Relaxed structures: Ge/Si on Si0.3125Ge0.6875(001)

Each layer is strained to the substrate's lattice, and an alloy is one quasirandom cell.

A superlattice of the two layers (Ge12Si12), relaxed in r2SCAN:
24
Lattice="3.9471 0 0 0 3.9471 0 0 0 33.0593" pbc="T T T"
Ge 0 0 0.697
Ge 1.974 0 2.13
Ge 1.974 1.974 3.557
Ge 0 1.974 4.984
Ge 0 0 6.412
Ge 1.974 0 7.84
Ge 1.974 1.974 9.268
Ge 0 1.974 10.697
Ge 0 0 12.125
Ge 1.974 0 13.552
Ge 1.974 1.974 14.979
Ge 0 1.974 16.412
Si 0 0 17.784
Si 1.974 0 19.106
Si 1.974 1.974 20.434
Si 0 1.974 21.763
Si 0 0 23.091
Si 1.974 0 24.42
Si 1.974 1.974 25.748
Si 0 1.974 27.076
Si 0 0 28.405
Si 1.974 0 29.733
Si 1.974 1.974 31.062
Si 0 1.974 32.383
